Relaxed point defects in HgS (P3221)

Each is one defect in a periodic cell, named by the atoms that it adds and removes. Nearby atoms may have rearranged, and its site needn't be the most stable one. Unless it was free, the lattice is the bulk crystal's, which may come from another functional.

Li in place of one Hg atom (Hg26LiS27, charge +1), relaxed in r2SCAN+rVV10:
54
Lattice="6.2414 -3.6035 -9.5335 0 7.207 -9.5335 6.2414 3.6035 9.5335" pbc="T T T"
Hg 5.648 4.631 -15.895
S 3.11 5.414 -14.27
Hg 3.433 3.682 -12.619
Li 7.5 4.304 -12.39
S 7.508 1.912 -11.962
S 9.339 5.421 -11.174
S 5.238 5.321 -11.081
Hg 3.588 6.135 -9.488
Hg 7.779 6.155 -9.502
Hg 5.049 2.145 -9.05
S 6.33 0.184 -8.241
S 8.243 3.553 -8.134
S 10.436 7.269 -8.019
S 6.293 7.206 -7.944
S 2.104 7.125 -7.846
S 3.976 3.897 -7.656
Hg 9.731 4.567 -6.519
Hg 7.801 0.872 -6.393
Hg 5.726 4.682 -6.269
Hg 3.566 8.183 -6.279
Hg 7.746 8.197 -6.31
Hg 3.422 0.96 -6.246
Hg 1.285 4.797 -6.229
S 7.236 -1.604 -4.9
S 11.248 5.436 -4.868
S 5.206 1.734 -4.791
S 1.063 1.794 -4.778
S 9.36 1.806 -4.806
S 7.362 5.395 -4.699
S 5.205 8.971 -4.722
S 2.518 5.433 -4.073
Hg 3.779 3.386 -3.376
Hg 11.535 3.64 -3.291
Hg 5.509 -0.129 -3.211
Hg 9.577 0.025 -3.204
Hg 7.498 3.522 -3.207
Hg 5.372 7.194 -3.134
S 11.461 1.862 -1.67
S 3.197 1.704 -1.607
S 7.288 1.761 -1.596
S 5.256 5.344 -1.604
S 7.315 9.014 -1.573
S 9.506 5.478 -1.455
Hg 1.518 2.815 -0.381
Hg 3.559 6.12 -0.094
Hg 5.635 2.48 0.014
Hg 9.796 2.469 -0.024
Hg 7.702 6.157 0.038
Hg 5.714 9.807 0.008
S 8.326 3.591 1.531
S 4.177 3.558 1.594
S 6.2 7.202 1.582
Hg 5.679 4.603 3.156
Hg 7.472 3.606 6.365

Li in place of one Hg atom (Hg26LiS27, charge +3), relaxed in r2SCAN+rVV10:
54
Lattice="6.2414 -3.6035 -9.5335 0 7.207 -9.5335 6.2414 3.6035 9.5335" pbc="T T T"
Hg 5.603 4.665 -15.892
Hg 3.436 3.706 -12.601
Li 7.523 4.366 -12.374
S 7.553 1.922 -12.1
S 5.231 5.346 -11.115
S 9.363 5.417 -11.15
Hg 3.629 6.113 -9.455
Hg 7.798 6.17 -9.493
Hg 5.043 2.159 -9.021
S 6.312 0.197 -8.199
S 8.23 3.554 -8.115
S 10.422 7.248 -8.005
S 6.276 7.189 -7.948
S 2.09 7.061 -7.813
S 3.971 3.916 -7.62
Hg 9.724 4.588 -6.521
Hg 7.784 0.926 -6.38
Hg 1.247 4.846 -6.373
Hg 7.719 8.198 -6.316
Hg 3.389 1.004 -6.234
Hg 5.742 4.692 -6.243
Hg 3.5 8.218 -6.247
S 11.402 5.329 -4.953
S 7.2 -1.569 -4.906
S 5.14 1.799 -4.755
S 9.369 1.797 -4.79
S 7.397 5.406 -4.681
S 5.187 8.991 -4.738
S 9.343 8.996 -4.744
S 2.542 5.447 -4.173
Hg 11.591 3.526 -3.35
Hg 5.482 -0.054 -3.19
Hg 9.585 0.014 -3.189
Hg 7.525 3.521 -3.199
Hg 3.881 3.469 -3.125
Hg 5.384 7.218 -3.138
S 11.455 1.833 -1.651
S 3.111 1.647 -1.588
S 7.279 1.751 -1.597
S 5.187 5.325 -1.64
S 7.297 9.001 -1.588
S 9.58 5.471 -1.492
Hg 1.459 2.751 -0.315
Hg 9.8 2.474 -0.016
Hg 3.583 6.105 -0.017
Hg 7.776 6.145 -0.01
Hg 5.685 9.812 -0.018
Hg 5.67 2.451 0.054
S 8.331 3.591 1.537
S 6.178 7.113 1.472
S 4.156 3.538 1.569
Hg 5.662 4.596 3.131
S 7.283 5.392 4.736
Hg 7.5 3.605 6.356

Li in place of one Hg atom (Hg26LiS27, atomic moments summing to 0.7 μB), relaxed in r2SCAN+rVV10:
54
Lattice="6.2414 -3.6035 -9.5335 0 7.207 -9.5335 6.2414 3.6035 9.5335" pbc="T T T"
Hg 5.673 4.615 -15.884
Li 7.387 4.317 -12.293
S 7.561 1.94 -11.966
S 9.319 5.426 -11.165
S 5.212 5.29 -11.097
Hg 7.776 6.164 -9.486
Hg 5.42 2.427 -9.432
Hg 3.609 6.056 -9.441
S 6.317 0.103 -8.154
S 8.238 3.555 -8.096
S 10.435 7.288 -8.009
S 2.121 7.137 -7.867
S 6.28 7.202 -7.937
S 3.859 3.782 -7.594
Hg 9.767 4.536 -6.505
Hg 7.797 0.85 -6.388
Hg 3.54 1.045 -6.379
Hg 5.62 4.633 -6.274
Hg 3.544 8.201 -6.26
Hg 7.745 8.22 -6.331
Hg 1.366 4.741 -6.238
S 11.28 5.427 -4.856
S 7.254 -1.68 -4.84
S 5.216 1.732 -4.769
S 1.077 1.819 -4.766
S 9.353 1.795 -4.812
S 7.301 5.374 -4.759
S 3.107 -1.783 -4.744
S 5.202 8.967 -4.706
S 2.574 5.422 -4.083
Hg 3.69 3.329 -3.386
Hg 11.564 3.646 -3.275
Hg 5.47 -0.137 -3.206
Hg 9.546 0.029 -3.198
Hg 7.48 3.562 -3.19
Hg 9.531 7.215 -3.174
Hg 5.352 7.173 -3.135
S 11.454 1.872 -1.67
S 3.204 1.7 -1.564
S 7.294 1.765 -1.607
S 5.232 5.351 -1.579
S 9.341 5.441 -1.551
S 7.302 9.045 -1.568
Hg 1.562 2.709 -0.195
Hg 3.507 6.121 -0.102
Hg 5.665 2.498 0.007
Hg 9.848 2.568 -0.026
Hg 7.702 6.2 0.042
Hg 5.709 9.825 0.025
S 8.347 3.605 1.537
S 4.229 3.569 1.604
S 6.204 7.229 1.593
Hg 5.708 4.641 3.162
Hg 7.471 3.626 6.362

Li in place of one Hg atom (Hg26LiS27, charge +2, atomic moments summing to 0.7 μB), relaxed in r2SCAN+rVV10:
54
Lattice="6.2414 -3.6035 -9.5335 0 7.207 -9.5335 6.2414 3.6035 9.5335" pbc="T T T"
Hg 5.622 4.661 -15.88
Hg 3.45 3.69 -12.607
Li 7.472 4.39 -12.333
S 7.526 1.949 -12.065
S 5.227 5.357 -11.117
S 9.369 5.443 -11.145
Hg 3.602 6.118 -9.466
Hg 7.806 6.18 -9.48
Hg 4.98 2.114 -9.002
S 6.318 0.198 -8.218
S 8.257 3.566 -8.114
S 10.441 7.26 -8.005
S 6.276 7.201 -7.946
S 2.104 7.084 -7.8
S 3.967 3.922 -7.653
Hg 9.744 4.592 -6.51
Hg 7.795 0.91 -6.385
Hg 5.746 4.698 -6.284
Hg 1.285 4.808 -6.308
Hg 7.726 8.199 -6.309
Hg 3.383 0.978 -6.23
Hg 3.53 8.24 -6.248
S 7.227 -1.548 -4.916
S 11.361 5.392 -4.908
S 1.061 1.798 -4.782
S 5.17 1.788 -4.792
S 9.372 1.816 -4.797
S 7.39 5.394 -4.706
S 5.208 9.003 -4.71
S 9.352 9 -4.742
S 2.544 5.447 -4.139
Hg 3.793 3.424 -3.274
Hg 11.574 3.58 -3.323
Hg 5.491 -0.061 -3.211
Hg 9.589 0.035 -3.193
Hg 7.491 3.512 -3.222
Hg 5.38 7.212 -3.137
S 11.467 1.849 -1.66
S 3.158 1.702 -1.581
S 7.274 1.758 -1.603
S 5.221 5.338 -1.629
S 7.338 9.019 -1.559
S 9.536 5.464 -1.479
Hg 1.476 2.814 -0.361
Hg 5.642 2.466 0.03
Hg 9.8 2.464 -0.022
Hg 3.615 6.143 -0.032
Hg 7.719 6.127 0.003
Hg 5.723 9.805 0.015
S 8.322 3.583 1.528
S 6.187 7.156 1.528
S 4.169 3.541 1.597
Hg 5.666 4.614 3.154
Hg 7.497 3.617 6.378

Li in place of one Hg atom (Hg71LiS72, charge -1), relaxed in r2SCAN+rVV10:
144
Lattice="6.2414 -10.8105 9.5335 -12.4828 0 9.5335 -8.3219 -14.414 0" pbc="T T T"
Hg -4.749 -8.222 0.012
Hg -2.652 -4.607 0.019
Hg -0.578 -0.996 0.017
S -10.363 -14.392 1.613
S -6.219 -7.192 1.593
S -4.112 -3.583 1.616
S 0.039 -3.585 1.612
Hg -6.841 -16.937 3.211
Hg -8.856 -13.406 3.207
Hg -6.858 -9.923 3.245
Hg -2.672 -9.806 3.181
Hg -4.738 -6.206 3.188
Hg -0.574 -6.189 3.182
Hg -2.633 -2.575 3.214
Hg -4.856 -13.341 3.254
S -9.348 -16.184 4.797
S -5.25 -16.145 4.821
S -11.471 -12.621 4.783
S -7.259 -12.626 4.772
S -3.114 -12.627 4.762
S -5.217 -9.056 4.773
S -9.373 -9.041 4.773
S -1.046 -9.029 4.755
S -7.304 -5.431 4.774
S -3.127 -5.42 4.772
S 1.044 -5.408 4.764
S -5.223 -1.818 4.766
Hg -15.479 -14.423 6.348
Li -6.676 -14.418 6.347
Hg -9.131 -10.916 6.273
Hg -7.147 -7.234 6.345
Hg -5.068 -17.975 6.362
Hg -9.136 -17.934 6.432
Hg -11.282 -14.422 6.36
Hg -2.952 -14.416 6.356
Hg -5.065 -10.855 6.352
Hg -13.388 -10.835 6.363
Hg -0.906 -10.813 6.35
Hg -11.295 -7.236 6.357
Hg -2.984 -7.21 6.356
Hg 1.183 -7.191 6.357
Hg -9.231 -3.608 6.361
Hg -5.067 -3.602 6.362
S -9.371 -19.797 7.942
S -5.219 -19.778 7.935
S -1.051 -19.794 7.933
S -11.474 -16.219 7.942
S -7.254 -16.198 7.94
S -3.11 -16.205 7.946
S -9.35 -12.656 7.922
S -5.246 -12.687 7.889
S -1.047 -12.6 7.941
S 3.112 -12.594 7.941
S -11.44 -9.019 7.95
S -7.278 -9.016 7.94
S -3.128 -8.999 7.942
S 1.028 -8.989 7.931
S 5.175 -8.988 7.927
S -7.306 -1.792 7.943
S 1.036 -16.193 7.954
S -13.552 -12.62 7.951
S -13.527 -5.389 7.959
S -9.371 -5.39 7.958
S -5.224 -5.39 7.953
Hg -4.883 -15.517 9.442
Hg -4.743 -22.631 9.541
Hg -10.985 -19.034 9.537
Hg -2.668 -19.045 9.541
Hg -6.858 -18.929 9.476
Hg -0.6 -15.451 9.544
Hg -17.225 -15.41 9.542
Hg -13.071 -15.431 9.54
Hg -8.854 -15.428 9.509
Hg -10.96 -11.852 9.502
Hg -6.843 -11.907 9.502
Hg -2.679 -11.851 9.523
Hg -15.157 -11.838 9.546
Hg 1.507 -11.822 9.542
Hg -13.054 -8.232 9.534
Hg -8.901 -8.245 9.524
Hg -4.751 -8.229 9.526
Hg -0.583 -8.216 9.527
Hg -6.834 -4.613 9.549
Hg -10.976 -4.603 9.553
S -6.225 -21.625 11.126
S -2.078 -21.572 11.065
S -16.636 -18.006 11.139
S -12.463 -18.027 11.132
S -4.153 -18.014 11.12
S -18.714 -14.394 11.111
S -14.555 -14.418 11.124
S -10.367 -14.445 11.104
S -6.233 -14.439 11.137
S -2.076 -14.414 11.126
S -16.634 -10.809 11.123
S -12.443 -10.835 11.095
S -8.287 -10.838 11.098
S -4.157 -10.826 11.103
S 0.021 -10.807 11.119
S -14.526 -7.208 11.123
S -10.373 -7.216 11.113
S -6.222 -7.211 11.12
S -2.062 -7.222 11.127
S -8.317 -18.069 11.183
Hg -6.826 -24.197 12.707
Hg -13.067 -20.611 12.709
Hg -8.899 -20.6 12.702
Hg -4.744 -20.612 12.709
Hg -15.159 -16.982 12.718
Hg -10.976 -16.997 12.704
Hg -6.824 -17.021 12.728
Hg -2.668 -17.015 12.707
Hg -13.078 -13.397 12.709
Hg -8.902 -13.425 12.698
Hg -4.738 -13.43 12.701
Hg -0.587 -13.41 12.707
Hg -10.977 -9.817 12.691
Hg -6.821 -9.823 12.692
Hg -2.678 -9.807 12.692
Hg -8.908 -6.194 12.707
S -9.393 -23.447 14.291
S -15.612 -19.824 14.289
S -11.451 -19.835 14.296
S -7.297 -19.847 14.322
S -13.528 -16.219 14.293
S -9.378 -16.229 14.318
S -5.213 -16.243 14.321
S -11.458 -12.627 14.297
S -7.306 -12.635 14.301
S -3.146 -12.632 14.303
S -9.371 -9.031 14.281
S -5.221 -9.032 14.288
Hg -15.48 -21.605 15.886
Hg -11.311 -21.625 15.882
Hg -13.392 -18.006 15.884
Hg -9.23 -18.027 15.897
Hg -11.305 -14.411 15.892
Hg -7.144 -14.42 15.893
Hg -9.225 -10.812 15.879
Hg -5.077 -10.816 15.883
S -11.462 -23.413 17.468
S -9.377 -19.811 17.489
S -5.225 -12.595 17.479
Hg -13.074 -22.626 19.054

Ag in place of one Hg atom (AgHg26S27, charge +1), relaxed in r2SCAN+rVV10:
54
Lattice="6.2414 -3.6035 -9.5335 0 7.207 -9.5335 6.2414 3.6035 9.5335" pbc="T T T"
Hg 5.614 4.702 -15.935
Hg 3.495 3.701 -12.61
Ag 7.532 4.252 -12.503
S 7.602 1.845 -11.967
S 9.366 5.485 -11.127
S 5.207 5.339 -11.046
Hg 7.76 6.187 -9.484
Hg 3.539 6.106 -9.443
Hg 4.947 2.11 -9.064
S 6.34 0.236 -8.244
S 8.293 3.598 -8.104
S 10.418 7.3 -8.047
S 6.251 7.211 -7.931
S 2.06 7.091 -7.778
S 3.965 3.882 -7.635
Hg 7.844 1.015 -6.47
Hg 9.784 4.625 -6.497
Hg 3.405 0.932 -6.253
Hg 5.742 4.66 -6.28
Hg 1.317 4.816 -6.26
Hg 7.712 8.19 -6.295
Hg 3.518 8.207 -6.242
S 7.203 -1.52 -4.943
S 11.326 5.491 -4.864
S 5.229 1.687 -4.823
S 1.079 1.761 -4.766
S 9.382 1.843 -4.801
S 7.377 5.386 -4.713
S 5.177 8.979 -4.69
S 2.612 5.292 -4.088
Hg 3.75 3.226 -3.41
Hg 11.572 3.672 -3.305
Hg 5.498 -0.132 -3.186
Hg 9.582 0.051 -3.21
Hg 7.48 3.506 -3.227
Hg 5.36 7.181 -3.128
S 11.477 1.895 -1.683
S 3.192 1.672 -1.551
S 7.272 1.758 -1.598
S 5.29 5.349 -1.576
S 9.49 5.467 -1.479
S 7.319 8.992 -1.544
Hg 1.478 2.846 -0.42
Hg 9.777 2.468 -0.054
Hg 5.605 2.462 0.015
Hg 7.637 6.102 0.002
Hg 3.629 6.155 -0.041
Hg 5.706 9.807 0.011
S 8.305 3.582 1.512
S 4.167 3.544 1.617
S 6.195 7.173 1.607
Hg 5.684 4.61 3.155
S 9.33 1.813 4.795
Hg 7.47 3.57 6.378

Ag in place of one Hg atom (AgHg26S27, charge +3), loosely relaxed in r2SCAN+rVV10:
54
Lattice="6.2414 -3.6035 -9.5335 0 7.207 -9.5335 6.2414 3.6035 9.5335" pbc="T T T"
Hg 5.565 4.431 -16.013
S 7.098 5.341 -14.388
S 3.197 5.327 -14.263
S 7.025 4.092 -12.844
Hg 3.547 3.618 -12.585
S 9.538 5.317 -11.028
S 5.292 5.427 -11.048
Hg 7.675 5.94 -9.542
Hg 3.612 6.191 -9.464
Hg 5.08 1.997 -8.825
S 10.337 7.078 -8.094
S 6.316 0.02 -8.013
S 2.04 7.267 -7.95
S 8.212 3.53 -7.905
S 6.322 7.168 -7.928
S 4.075 3.952 -7.777
Hg 9.772 4.568 -6.395
Hg 1.332 4.706 -6.353
Hg 7.851 8.148 -6.359
Hg 3.615 8.197 -6.404
Hg 7.73 1.107 -6.337
Hg 3.481 0.845 -6.169
Hg 5.674 4.819 -6.211
S 11.381 5.332 -4.799
S 5.184 1.778 -4.739
S 3.042 5.31 -4.693
S 9.313 1.745 -4.647
S 7.33 5.445 -4.561
Hg 11.47 3.458 -3.301
Hg 9.594 -0.147 -3.191
Hg 3.284 3.407 -3.232
Hg 6.013 7.337 -3.198
Hg 7.403 3.561 -3.088
Hg 5.382 0.088 -3.038
Ag 2.986 6.884 -2.869
S 4.858 5.518 -1.758
S 3.119 1.663 -1.608
S 11.477 1.764 -1.603
S 7.376 8.96 -1.635
S 7.301 1.773 -1.517
S 9.613 5.434 -1.401
Hg 1.435 2.457 -0.109
Hg 9.788 2.411 0.001
Hg 5.69 2.568 0.049
Hg 5.669 9.595 -0.037
Hg 7.87 6.161 0.089
Hg 3.654 6.055 0.263
S 4.148 3.616 1.537
S 6.227 7.182 1.478
S 8.363 3.534 1.597
Hg 5.651 4.49 3.209
S 5.149 1.862 4.725
S 7.279 5.372 4.734
Hg 7.513 3.59 6.334

Ag in place of one Hg atom (AgHg26S27, charge +2, atomic moments summing to 0.7 μB), loosely relaxed in r2SCAN+rVV10:
54
Lattice="6.2414 -3.6035 -9.5335 0 7.207 -9.5335 6.2414 3.6035 9.5335" pbc="T T T"
Hg 5.593 4.469 -15.944
S 7.104 5.224 -14.222
S 3.186 5.362 -14.237
S 6.868 3.87 -12.773
Hg 3.554 3.64 -12.583
S 9.509 5.41 -11.006
S 5.222 5.475 -10.962
Hg 7.68 6.043 -9.538
Hg 3.591 6.3 -9.421
Hg 5.17 2.013 -8.934
S 10.372 7.152 -8.053
S 6.335 0.014 -8.046
S 8.175 3.488 -7.997
S 6.317 7.187 -7.893
S 2.027 7.329 -7.909
S 4.109 3.888 -7.82
Hg 9.727 4.497 -6.46
Hg 1.366 4.648 -6.377
Hg 7.735 1.062 -6.344
Hg 3.595 8.205 -6.32
Hg 7.837 8.155 -6.313
Hg 3.526 0.899 -6.216
Hg 5.665 4.747 -6.21
S 11.327 5.3 -4.889
S 5.235 1.745 -4.752
S 3.061 5.318 -4.765
S 9.32 1.73 -4.682
S 7.325 5.431 -4.587
Hg 3.256 3.475 -3.258
Hg 11.471 3.495 -3.327
Hg 9.551 -0.117 -3.181
Hg 5.367 0.031 -3.062
Hg 7.42 3.567 -3.094
Hg 5.897 7.29 -3.135
Ag 2.97 6.844 -2.801
S 3.137 1.725 -1.654
S 5.034 5.401 -1.665
S 11.514 1.829 -1.611
S 7.352 8.969 -1.621
S 7.319 1.788 -1.51
S 9.616 5.421 -1.449
Hg 1.488 2.496 -0.126
Hg 9.796 2.418 -0.005
Hg 7.866 6.155 0.044
Hg 5.662 9.668 -0.037
Hg 5.693 2.569 0.054
Hg 3.61 6.044 0.163
S 6.24 7.178 1.459
S 4.147 3.594 1.561
S 8.382 3.566 1.589
Hg 5.666 4.502 3.187
S 7.281 5.363 4.73
S 5.182 1.842 4.771
Hg 7.5 3.578 6.328

Ag in place of one Hg atom (AgHg71S72, charge -1), relaxed in r2SCAN+rVV10:
144
Lattice="6.2414 -10.8105 9.5335 -12.4828 0 9.5335 -8.3219 -14.414 0" pbc="T T T"
Hg -4.739 -8.211 0.003
Hg -2.648 -4.6 0.016
Hg -0.57 -0.993 0.021
S -10.366 -14.396 1.61
S -6.213 -7.192 1.585
S -4.106 -3.587 1.618
Hg -6.824 -16.984 3.2
Hg -8.87 -13.39 3.196
Hg -6.846 -9.872 3.217
Hg -2.659 -9.809 3.182
Hg -4.73 -6.204 3.175
Hg -0.571 -6.195 3.186
Hg -2.615 -2.599 3.219
Hg -4.848 -13.358 3.256
S -9.324 -16.188 4.785
S -5.19 -16.214 4.768
S -11.456 -12.615 4.785
S -7.264 -12.591 4.753
S -3.122 -12.629 4.761
S -9.37 -9.027 4.78
S -5.214 -9.041 4.764
S -1.039 -9.035 4.758
S -7.294 -5.423 4.759
S -3.121 -5.418 4.759
S 1.049 -5.418 4.764
S -5.211 -1.813 4.763
Hg -9.137 -10.89 6.289
Hg -5.069 -10.832 6.347
Hg -7.146 -7.217 6.338
Hg -5.073 -17.987 6.37
Hg -9.146 -17.942 6.417
Hg -15.466 -14.415 6.358
Hg -11.253 -14.416 6.357
Ag -7.058 -14.41 6.358
Hg -3.01 -14.407 6.358
Hg -13.376 -10.83 6.371
Hg -0.913 -10.814 6.356
Hg -11.299 -7.224 6.354
Hg -2.982 -7.196 6.354
Hg 1.179 -7.191 6.366
Hg -9.233 -3.603 6.353
Hg -5.059 -3.594 6.358
S -9.367 -19.797 7.933
S -5.215 -19.786 7.944
S -1.047 -19.781 7.925
S -15.624 -16.203 7.946
S -11.463 -16.218 7.928
S -3.118 -16.194 7.943
S -9.323 -12.647 7.921
S -5.183 -12.61 7.944
S 3.11 -12.597 7.944
S -11.439 -9.006 7.95
S -7.272 -8.997 7.936
S -3.104 -8.982 7.942
S 1.037 -8.986 7.942
S 5.185 -8.992 7.935
S -9.37 -5.388 7.945
S -5.209 -5.391 7.935
S -7.26 -16.235 7.957
S 1.035 -16.186 7.952
S -13.535 -12.618 7.957
S -1.038 -12.593 7.951
Hg -4.859 -15.478 9.446
Hg -4.73 -22.636 9.549
Hg -10.97 -19.016 9.528
Hg -6.848 -18.968 9.502
Hg -2.663 -19.031 9.53
Hg -13.057 -15.419 9.526
Hg -8.874 -15.449 9.513
Hg -0.591 -15.42 9.532
Hg -15.139 -11.826 9.549
Hg -10.941 -11.823 9.487
Hg -6.824 -11.847 9.509
Hg -2.708 -11.842 9.501
Hg 1.506 -11.821 9.542
Hg -13.049 -8.218 9.536
Hg -8.894 -8.227 9.519
Hg -4.727 -8.218 9.526
Hg -0.572 -8.208 9.534
Hg -10.974 -4.603 9.542
Hg -6.81 -4.604 9.533
Hg -17.21 -15.402 9.553
S -10.366 -21.626 11.133
S -6.209 -21.629 11.136
S -2.067 -21.564 11.067
S -16.623 -18.023 11.118
S -12.455 -18.025 11.118
S -4.145 -18.017 11.118
S -18.712 -14.4 11.119
S -14.545 -14.422 11.114
S -10.373 -14.446 11.103
S -6.228 -14.428 11.127
S -2.061 -14.407 11.125
S -16.622 -10.801 11.122
S -12.431 -10.831 11.092
S -8.29 -10.82 11.106
S -4.138 -10.806 11.123
S 0.034 -10.806 11.131
S -14.526 -7.207 11.126
S -10.367 -7.214 11.114
S -6.205 -7.211 11.117
S -12.45 -3.598 11.138
S -8.309 -18.076 11.183
Hg -6.804 -24.218 12.718
Hg -13.047 -20.61 12.701
Hg -8.879 -20.602 12.71
Hg -4.726 -20.615 12.712
Hg -15.189 -16.983 12.735
Hg -10.979 -16.994 12.699
Hg -6.813 -17.03 12.723
Hg -2.656 -17.01 12.694
Hg -13.069 -13.413 12.703
Hg -8.89 -13.435 12.686
Hg -4.715 -13.431 12.682
Hg -0.564 -13.411 12.7
Hg -10.967 -9.824 12.692
Hg -6.806 -9.819 12.694
Hg -2.642 -9.808 12.701
Hg -8.89 -6.203 12.702
S -9.367 -23.44 14.301
S -15.596 -19.843 14.285
S -11.437 -19.835 14.293
S -7.281 -19.847 14.328
S -13.521 -16.221 14.278
S -9.378 -16.23 14.309
S -5.208 -16.238 14.309
S -11.458 -12.632 14.289
S -7.303 -12.638 14.291
S -3.133 -12.634 14.292
S -9.373 -9.034 14.29
S -5.209 -9.034 14.295
Hg -15.48 -21.613 15.89
Hg -11.304 -21.619 15.884
Hg -13.398 -17.995 15.877
Hg -9.232 -18.02 15.891
Hg -11.328 -14.407 15.89
Hg -7.159 -14.416 15.888
Hg -9.24 -10.813 15.887
Hg -5.076 -10.816 15.888
S -11.45 -23.406 17.472
S -9.368 -19.805 17.482
S -7.291 -16.198 17.484
S -5.22 -12.597 17.482
Hg -13.058 -22.611 19.056

Ag in place of one Hg atom (AgHg71S72, atomic moments summing to 0.7 μB), relaxed in r2SCAN+rVV10:
144
Lattice="6.2414 -10.8105 9.5335 -12.4828 0 9.5335 -8.3219 -14.414 0" pbc="T T T"
Hg -4.738 -8.21 0.004
Hg -2.648 -4.601 0.02
Hg -0.579 -0.992 0.007
S -10.361 -14.397 1.614
S -6.209 -7.195 1.595
S -4.113 -3.587 1.619
Hg -6.89 -16.942 3.207
Hg -8.848 -13.416 3.198
Hg -4.774 -13.358 3.193
Hg -6.826 -9.847 3.198
Hg -2.655 -9.801 3.174
Hg -4.732 -6.194 3.187
Hg -0.579 -6.193 3.184
Hg -2.646 -2.562 3.217
S -9.342 -16.189 4.8
S -11.451 -12.622 4.768
S -7.227 -12.626 4.751
S -3.127 -12.616 4.775
S -9.363 -9.041 4.762
S -5.211 -9.034 4.769
S -1.046 -9.023 4.764
S -7.293 -5.42 4.776
S -3.131 -5.417 4.788
S 1.027 -5.405 4.773
S -5.206 -1.815 4.773
S -5.365 -16.118 4.87
Hg -15.476 -14.413 6.343
Hg -9.18 -10.857 6.316
Hg -13.394 -10.818 6.349
Hg -5.094 -10.839 6.343
Hg -9.195 -17.977 6.392
Hg -5.091 -17.981 6.377
Hg -11.285 -14.409 6.357
Ag -6.892 -14.419 6.359
Hg -2.986 -14.408 6.36
Hg -0.918 -10.807 6.356
Hg -11.311 -7.217 6.357
Hg -7.154 -7.212 6.357
Hg -3.005 -7.215 6.363
Hg 1.169 -7.193 6.362
Hg -9.224 -3.594 6.365
Hg -5.07 -3.592 6.375
S -5.361 -12.701 7.848
S -3.137 -23.395 7.926
S -9.377 -19.792 7.949
S -5.216 -19.791 7.945
S -1.049 -19.797 7.938
S -15.61 -16.195 7.941
S -11.444 -16.202 7.94
S -3.126 -16.207 7.939
S 1.03 -16.191 7.948
S -13.542 -12.608 7.931
S -9.341 -12.642 7.91
S -1.073 -12.598 7.942
S 3.113 -12.589 7.943
S -11.446 -9.007 7.94
S -7.291 -8.999 7.945
S -3.165 -9.01 7.943
S 1.02 -8.99 7.939
S -7.231 -16.209 7.963
S -9.367 -5.379 7.957
S -5.228 -5.374 7.969
Hg -4.736 -22.627 9.535
Hg -10.994 -19.019 9.533
Hg -6.836 -18.985 9.517
Hg -2.659 -19.035 9.54
Hg -4.785 -15.475 9.518
Hg -17.223 -15.409 9.525
Hg -13.051 -15.413 9.528
Hg -8.852 -15.416 9.514
Hg -0.582 -15.426 9.543
Hg -10.969 -11.852 9.493
Hg -6.891 -11.882 9.509
Hg -15.145 -11.826 9.53
Hg -2.652 -11.82 9.55
Hg 1.521 -11.813 9.547
Hg -13.057 -8.224 9.532
Hg -8.909 -8.221 9.53
Hg -4.771 -8.208 9.531
Hg -0.586 -8.211 9.531
Hg -10.981 -4.599 9.543
Hg -6.846 -4.597 9.557
S -6.218 -21.623 11.12
S -2.059 -21.601 11.097
S -12.459 -18.004 11.133
S -4.137 -18.014 11.126
S -18.698 -14.407 11.117
S -14.535 -14.411 11.117
S -10.358 -14.422 11.098
S -6.217 -14.416 11.133
S -2.056 -14.41 11.131
S -16.618 -10.811 11.122
S -12.439 -10.83 11.092
S -8.304 -10.81 11.119
S -4.165 -10.825 11.101
S 0.027 -10.811 11.123
S -14.531 -7.209 11.124
S -10.383 -7.204 11.12
S -6.233 -7.189 11.131
S -2.069 -7.213 11.12
S -12.464 -3.596 11.129
S -16.644 -17.987 11.151
S -8.306 -18.037 11.155
Hg -6.817 -24.21 12.711
Hg -13.063 -20.604 12.711
Hg -8.903 -20.612 12.7
Hg -4.736 -20.623 12.709
Hg -15.122 -16.997 12.695
Hg -10.961 -16.998 12.702
Hg -6.818 -17.017 12.724
Hg -2.655 -17.009 12.713
Hg -13.058 -13.401 12.704
Hg -8.895 -13.414 12.702
Hg -4.732 -13.418 12.716
Hg -0.567 -13.413 12.715
Hg -10.975 -9.812 12.69
Hg -6.821 -9.806 12.704
Hg -2.679 -9.809 12.688
Hg -8.921 -6.186 12.718
S -9.391 -23.445 14.278
S -15.646 -19.795 14.309
S -11.456 -19.825 14.299
S -7.296 -19.841 14.299
S -13.551 -16.214 14.305
S -9.375 -16.221 14.312
S -5.207 -16.234 14.311
S -11.457 -12.622 14.301
S -7.301 -12.625 14.304
S -3.131 -12.623 14.304
S -9.38 -9.021 14.29
S -5.217 -9.017 14.292
Hg -15.492 -21.589 15.891
Hg -11.314 -21.616 15.882
Hg -13.401 -18.003 15.892
Hg -9.234 -18.014 15.894
Hg -11.31 -14.403 15.895
Hg -7.149 -14.408 15.896
Hg -9.233 -10.801 15.886
Hg -5.075 -10.801 15.886
S -11.452 -23.407 17.466
S -9.372 -19.804 17.479
S -7.29 -16.196 17.485
S -5.218 -12.587 17.476
Hg -13.065 -22.624 19.052
